Relaxed surfaces of LiCuI2 (I-42d)

Miller indices refer to the conventional cell with roughly a = 6.1 Å, c = 12.2 Å. A slab's termination, or an adsorbate's site, needn't be the most stable one. Unless it was free, the lattice is the bulk crystal's, which may come from another functional.

A (110) slab (6 Cu, 12 I and 6 Li atoms), relaxed in r2SCAN+rVV10:
24
Lattice="7.5051 0 0 -2.4085 7.1081 0 0 0 25.3645" pbc="T T F"
I -1.216 6.172 6.982
I 3.804 2.767 7.116
Li 3.533 0.155 7.644
Cu 5.959 3.841 7.884
I 0.152 2.683 9.347
Cu 2.68 3.478 9.319
Li -2.327 7.04 9.287
I 2.627 6.091 9.532
I 3.801 2.541 11.484
Li -1.142 3.496 11.617
I -1.082 6.235 11.62
Cu 1.395 7.043 11.628
Li 2.611 3.496 13.747
I 2.67 6.235 13.745
Cu -2.357 7.043 13.736
I 0.049 2.541 13.881
I -1.126 6.091 15.833
I 3.905 2.683 16.017
Cu -1.072 3.478 16.046
Li 1.425 7.04 16.078
Cu 2.206 3.841 17.48
Li 7.285 0.155 17.72
I 0.052 2.767 18.248
I 2.536 6.172 18.382

A (102) slab (10 Cu, 20 I and 10 Li atoms), relaxed in r2SCAN+rVV10:
40
Lattice="6.1847 0 0 0 17.3725 0 0 0 23.1158" pbc="T T F"
I 4.662 2.294 7.014
I 4.489 15.193 7.012
I 4.765 6.521 7.094
I 4.588 10.732 7.121
Li 5.879 0.003 7.62
Li 5.868 13.009 7.653
Cu 5.771 4.367 7.911
Cu 5.776 8.665 7.933
Li 3.23 2.147 9.305
Li 3.234 6.503 9.325
Cu 3.268 10.828 9.33
Cu 3.267 15.159 9.286
I 1.655 8.742 9.374
I 1.77 12.995 9.36
I 1.676 17.259 9.429
I 1.571 4.327 9.462
I 4.726 15.216 11.448
Li 0.111 12.976 11.52
Cu 0.094 17.313 11.506
I 4.832 2.111 11.558
Cu 0.094 4.282 11.61
Li 0.111 8.619 11.596
I 4.63 10.797 11.558
I 4.726 6.379 11.668
I 1.676 4.336 13.686
I 1.655 12.853 13.742
I 1.571 17.268 13.654
Li 3.23 2.075 13.811
Cu 3.267 6.436 13.83
I 1.77 8.6 13.756
Cu 3.268 10.767 13.786
Li 3.234 15.092 13.791
Cu 5.776 12.929 15.183
Cu 5.771 17.228 15.204
Li 5.879 4.219 15.496
Li 5.868 8.586 15.463
I 4.588 10.862 15.995
I 4.765 15.074 16.022
I 4.662 1.928 16.102
I 4.489 6.401 16.104

A (100) slab (8 Cu, 16 I and 8 Li atoms), relaxed in r2SCAN+rVV10:
32
Lattice="6.1847 0 0 0 12.1985 0 0 0 26.6493" pbc="T T F"
I 1.528 7.804 8.53
Li 4.238 1.856 8.647
I 4.776 4.509 8.557
I 4.645 11.008 8.561
I 1.479 1.504 8.809
Cu 2.638 9.817 9.493
Li 3.026 6.016 9.982
Li 6.003 9.158 10.106
Cu 0.029 3.151 10.199
Cu 2.956 12.164 10.276
I 4.576 1.559 11.692
I 1.42 4.636 11.798
I 4.526 7.598 11.809
I 1.573 10.584 11.836
Li 6.068 0.005 13.336
Li 2.976 3.045 13.313
Cu 6.161 6.207 13.263
Cu 3.068 9.041 13.387
I 4.666 4.665 14.813
I 1.433 7.65 14.841
I 4.512 10.612 14.852
I 1.484 1.49 14.958
Cu 6.048 3.084 16.373
Li 2.911 6.091 16.543
Cu 3.121 12.097 16.45
Li 6.118 9.233 16.667
Cu 5.73 5.431 17.156
I 4.572 1.546 17.841
Li 1.145 1.194 18.002
I 1.553 4.24 18.088
I 4.62 7.444 18.119
I 1.684 10.74 18.092

A (103) slab (12 Cu, 24 I and 12 Li atoms), relaxed in r2SCAN+rVV10 with the first 18 atoms held:
48
Lattice="11.525 0 0 3.3189 11.9158 0 0 0 24.4729" pbc="T T F"
Li 8.99 3.916 10.538
Li 10.65 9.874 10.538
I 11.485 4.937 10.962
I 13.145 10.895 10.962
Li 1.568 2.773 11.387
Li 3.228 8.731 11.387
I 4.121 3.667 11.753
I 5.78 9.625 11.753
Cu 5.671 1.63 12.236
Cu 7.331 7.588 12.236
I 8.109 2.445 12.661
I 9.769 8.403 12.661
Cu 9.775 0.488 13.086
Cu 11.434 6.445 13.086
I 0.63 1.43 13.569
I 2.289 7.387 13.569
Li 4.012 5.303 13.935
Li 5.671 11.26 13.935
I 6.648 9.967 7.327
I 4.727 3.445 7.476
Li 3.899 0.81 7.719
I 9.014 2.453 8.272
I 10.728 8.351 8.305
Li 8.063 7.979 8.456
I 1.503 1.165 9.242
Li 6.479 2.443 9.179
I 3.278 7.121 9.183
Cu 10.517 0.865 9.446
Cu 12.335 6.809 9.461
Cu 4.709 4.99 9.563
Cu 6.35 10.985 9.661
I 7.171 5.981 10.137
I 5.545 0.052 10.152
I 4.869 0.235 14.247
I 6.574 6.306 14.395
Cu 12.507 3.53 14.939
Li 8.158 4.019 14.994
Cu 2.809 9.386 15.029
Li 10.918 8.484 15.165
I 12.38 10.995 15.183
I 10.671 5.23 15.274
Cu 4.986 2.298 15.718
Cu 6.947 8.413 15.771
I 3.15 3.951 16.131
I 4.939 9.911 16.192
Li 9.909 11.701 16.404
I 7.136 2.467 17.02
I 9.039 9.065 17.02

A (111) slab (10 Cu, 20 I and 10 Li atoms), relaxed in r2SCAN+rVV10 with the first 16 atoms held:
40
Lattice="8.7464 0 0 -4.3732 12.9587 0 0 0 24.1283" pbc="T T F"
I 2.111 4.332 10.227
I 6.636 4.281 10.37
Cu 0 5.741 10.813
Li 4.373 5.741 10.813
I 4.449 0.723 11.257
I -0.076 0.672 11.399
Li 2.187 2.133 11.843
Cu 6.56 2.133 11.843
I -2.262 10.073 12.286
I 2.262 10.022 12.428
Li 0 11.483 12.872
Cu 4.373 11.483 12.872
I 0.076 6.464 13.315
I 4.298 6.413 13.458
Li -2.187 7.874 13.901
Cu 2.187 7.874 13.901
I 0.063 2.194 6.942
I 4.29 2.066 7.167
Li 6.565 3.222 7.843
Cu 2.139 2.866 8.157
I 2.1 11.508 8.178
I -2.119 11.442 8.342
Li 4.368 12.851 8.397
Cu -0.02 12.88 8.624
I 4.462 7.831 9.192
I -0.093 7.795 9.272
Li 2.191 9.229 9.565
Cu -2.188 9.256 9.705
Li -0.177 3.831 12.84
Li 6.665 0.166 13.818
Cu 4.283 3.963 14.032
I 6.507 2.859 14.408
I 2.066 2.87 14.476
Cu 2.263 0.38 14.933
I 4.387 12.296 15.419
I 0.085 12.254 15.487
Li 4.273 9.611 15.629
Cu -0.072 9.768 15.994
I 2.026 8.434 16.437
I -2.198 8.538 16.515

A (213) slab (10 Cu, 20 I and 10 Li atoms), relaxed in r2SCAN+rVV10 with the first 15 atoms held:
40
Lattice="7.5051 0 0 2.5483 13.5925 0 0 0 25.4684" pbc="T T F"
I 3.673 9.767 10.65
Cu 4.957 7.513 10.896
I 7.514 11.909 11.103
Cu 8.709 9.623 11.468
I 1.213 0.573 11.714
Li 4.957 11.734 12.039
I 4.878 2.652 12.404
Li 6.161 0.252 12.611
I 1.125 4.616 12.937
Cu 2.409 2.363 13.183
I 4.966 6.759 13.389
Cu 6.161 4.473 13.755
I 8.718 9.016 14.001
Li 2.409 6.584 14.326
I 4.878 11.094 14.691
I 6.526 10.735 6.991
Li 4.936 12.835 7.121
I 2.427 12.943 7.844
I 3.679 1.301 8.359
Li 5.372 8.934 8.589
Cu 7.441 12.577 8.574
I 7.566 3.507 8.755
Cu 1.154 1.195 9.092
I 3.831 5.844 9.273
Li 5.03 3.411 9.563
Li 1.296 5.407 10.133
I 7.44 7.804 10.128
Li 7.441 1.903 14.89
Li 6.199 8.722 14.975
Cu 6.289 13.125 15.175
I 8.785 13.068 15.223
Li 3.719 4.026 15.299
Cu 2.566 10.37 15.721
I 2.482 1.655 15.758
I 6.219 3.857 16.332
Cu 7.383 6.074 16.815
I 2.414 5.906 16.933
Cu 3.573 8.2 17.306
I 6.105 8.071 17.57
I 2.328 10.158 18.186

A (114) slab (10 Cu, 20 I and 10 Li atoms), relaxed in r2SCAN+rVV10 with the first 12 atoms held:
40
Lattice="8.7464 0 0 4.3732 10.6631 0 0 0 26.7874" pbc="T T F"
I 2.111 2.58 12.1
Li 6.56 10.515 12.143
Cu 10.933 10.515 12.143
I 6.636 2.456 12.186
Li 4.373 3.39 13.394
Cu 8.746 3.39 13.394
I 8.671 5.994 13.437
I 4.449 6.118 13.35
Cu 6.56 6.928 14.644
Li 10.933 6.928 14.644
I 10.857 9.656 14.601
I 6.636 9.532 14.688
I 6.644 9.678 6.875
I 8.849 2.727 8.209
I 4.314 2.489 8.38
Li 0.377 0.133 8.464
Cu 3.669 0.095 8.727
Cu 7.196 8.482 9.001
I 11.07 6.035 9.502
Li 6.622 3.277 9.557
Cu 2.193 3.427 9.598
I 6.481 6.153 9.614
Li 8.873 6.684 10.834
Cu 4.292 6.914 10.877
I 4.281 9.569 10.879
I 8.814 9.556 10.88
I 4.265 2.407 15.942
I 8.848 2.521 15.853
Li 4.369 10.44 15.967
Cu 8.739 10.428 15.966
Li 6.557 3.272 17.045
I 6.571 6.016 17.125
I 11.05 5.939 17.157
Cu 2.196 3.235 17.309
Cu 4.414 7.267 17.597
Li 8.839 7.251 17.98
I 4.318 9.571 18.52
I 8.949 9.819 18.46
Li 2.215 0.277 19.021
I 1.903 2.759 19.757
